Relaxed structures: In0.625Ga0.375P/In0.4375Al0.5625P on GaAs(001)

Each layer is strained to the substrate's lattice, and an alloy is one quasirandom cell.

A superlattice of the two layers (Al14Ga7In27P48), relaxed in r2SCAN:
96
Lattice="7.9917 0 0 0 7.9917 0 0 0 34.2436" pbc="T T T"
Ga 4.002 4.011 0.696
In 7.991 4.016 0.682
In 3.998 7.969 0.742
In 7.987 7.97 0.689
P 2.106 3.997 2.103
P 5.89 4.018 2.094
P 1.982 7.989 2.24
P 6.009 7.976 2.232
In 2.037 2.04 3.711
In 5.961 2.043 3.66
In 2.038 5.952 3.715
In 5.962 5.952 3.697
P 7.969 2.11 5.168
P 7.978 5.883 5.182
P 4.028 1.997 5.278
P 4.02 5.995 5.292
Ga 4.04 0.003 6.595
In 7.949 0.004 6.577
Ga 4.029 3.993 6.578
Ga 7.949 3.994 6.567
P 1.99 3.994 7.787
P 2.103 0.001 7.902
P 5.99 3.996 7.962
P 5.888 0.001 8.078
In 2.026 2.039 9.351
Ga 5.96 2.038 9.352
In 2.027 5.952 9.352
Ga 5.96 5.955 9.353
P 7.89 2.003 10.703
P 7.889 5.99 10.709
P 4.094 2.116 10.799
P 4.095 5.877 10.805
In 4.032 0.004 12.189
In 7.948 0.003 12.233
Ga 4.046 3.993 12.226
In 7.96 3.993 12.246
P 2.123 3.993 13.606
P 2.017 0.003 13.686
P 5.881 3.984 13.688
P 5.967 0.013 13.768
In 2.067 2.017 15.198
In 2.07 5.975 15.189
In 5.932 5.975 15.219
In 5.929 2.019 15.264
P 0.006 5.971 16.62
P 0.019 2.018 16.657
P 4.001 6 16.844
P 3.978 1.992 16.88
Al 4.002 4.011 18.149
In 7.98 7.974 18.134
In 7.979 4.01 18.174
Al 4.003 7.976 18.182
P 2.11 4.088 19.536
P 5.904 0.003 19.615
P 5.875 3.994 19.594
P 2.085 7.901 19.557
Al 5.947 2.013 20.922
Al 2.044 5.981 20.925
Al 5.949 5.98 20.908
In 2.048 2.011 20.969
P 7.986 5.895 22.158
P 7.872 2.096 22.283
P 4.004 5.995 22.292
P 4.125 1.997 22.419
Al 7.953 4.033 23.636
In 7.949 7.955 23.648
Al 4.028 4.031 23.651
Al 4.032 7.957 23.652
P 2.003 3.999 24.888
P 2.106 0.002 24.978
P 5.982 4.111 25.009
P 5.876 7.883 25.102
In 2.061 2.023 26.472
In 5.943 2.022 26.47
In 2.058 5.973 26.473
Al 5.949 5.976 26.473
P 7.888 6.001 27.783
P 0.004 1.988 27.904
P 4.118 5.974 27.983
P 4.004 2.01 28.103
In 7.949 4.034 29.344
Al 4.033 7.955 29.342
Al 4.034 4.027 29.362
In 7.949 7.95 29.377
P 2.093 4.116 30.688
P 2.115 7.869 30.711
P 5.892 3.998 30.826
P 5.866 7.986 30.848
In 2.055 2.009 32.083
Al 5.94 2.01 32.141
Al 2.051 5.978 32.119
Al 5.943 5.979 32.145
P 0.01 5.996 33.347
P 7.908 1.993 33.426
P 3.988 5.905 33.509
P 4.082 2.082 33.588
